Relaxed structures from a DFT study of the recoil ejection of F from the surface of Si(100)-(2×1), with one Cl on each dimer atom, then modified (Cl replaced by F: 5.1 per nm²)

They can include metastable forms, forms that only their symmetry keeps from distorting, and reference structures, such as a clean host or a free molecule. Many lattices were held, and may come from another functional. Learned potentials proposed many of the starting structures, and made any amorphous part.

A slab (2 Cl, 6 F, 16 H and 56 Si atoms), relaxed in r2SCAN with the first 32 atoms held:
80
Lattice="10.8715 0 0 0 10.8715 0 0 0 24.9" pbc="T T F"
H 0.805 0.805 2.004
H 6.24 0.804 2
H 1.913 1.913 2.004
H 7.35 1.914 2
H 3.523 3.523 2.004
H 8.958 3.522 2
H 4.63 4.63 2.004
H 10.068 4.632 2
H 0.804 6.24 2
H 6.241 6.241 2.004
H 1.914 7.35 2
H 7.348 7.348 2.004
H 3.522 8.958 2
H 8.959 8.959 2.004
H 4.632 10.068 2
H 10.066 10.066 2.004
Si 0 0 2.927
Si 5.436 0 2.927
Si 2.718 2.718 2.927
Si 8.154 2.718 2.927
Si 0 5.436 2.927
Si 5.436 5.436 2.927
Si 2.718 8.154 2.927
Si 8.154 8.154 2.927
Si 4.077 1.359 4.286
Si 9.513 1.359 4.286
Si 1.359 4.077 4.286
Si 6.795 4.077 4.286
Si 4.077 6.795 4.286
Si 9.513 6.795 4.286
Si 1.359 9.513 4.286
Si 6.795 9.513 4.286
Si 8.133 0.019 5.644
Si 5.456 2.698 5.644
Si 10.852 2.739 5.643
Si 8.172 5.417 5.644
Si 2.699 5.455 5.644
Si 0.02 8.132 5.643
Si 5.415 8.174 5.644
Si 2.738 10.853 5.644
Si 1.361 1.362 6.93
Si 4.08 4.077 6.933
Si 6.792 6.794 6.933
Si 9.511 9.51 6.93
Si 6.795 1.358 7.073
Si 9.512 4.077 7.072
Si 1.36 6.794 7.072
Si 4.077 9.513 7.073
Si 0 0 8.251
Si 2.721 2.72 8.258
Si 5.436 5.436 8.266
Si 8.151 8.152 8.258
Si 5.436 0 8.47
Si 8.154 2.717 8.467
Si 0 5.436 8.466
Si 2.718 8.155 8.467
Si 9.575 1.297 9.727
Si 4.017 1.418 9.735
Si 1.418 4.018 9.728
Si 6.74 4.133 9.738
Si 4.132 6.738 9.738
Si 9.454 6.853 9.728
Si 6.854 9.453 9.735
Si 1.297 9.574 9.727
Si 2.205 0.508 10.934
Si 0.497 2.221 10.937
Si 4.93 3.223 10.937
Si 3.216 4.933 10.938
Si 7.655 5.938 10.938
Si 5.942 7.648 10.937
Si 10.375 8.65 10.937
Si 8.666 10.363 10.934
F 2.594 0.119 12.447
F 5.32 2.83 12.449
F 2.823 5.325 12.45
F 5.551 8.041 12.449
F 8.277 10.752 12.447
F 8.047 5.546 12.45
Cl 10.861 2.727 12.866
Cl 0.011 8.145 12.867
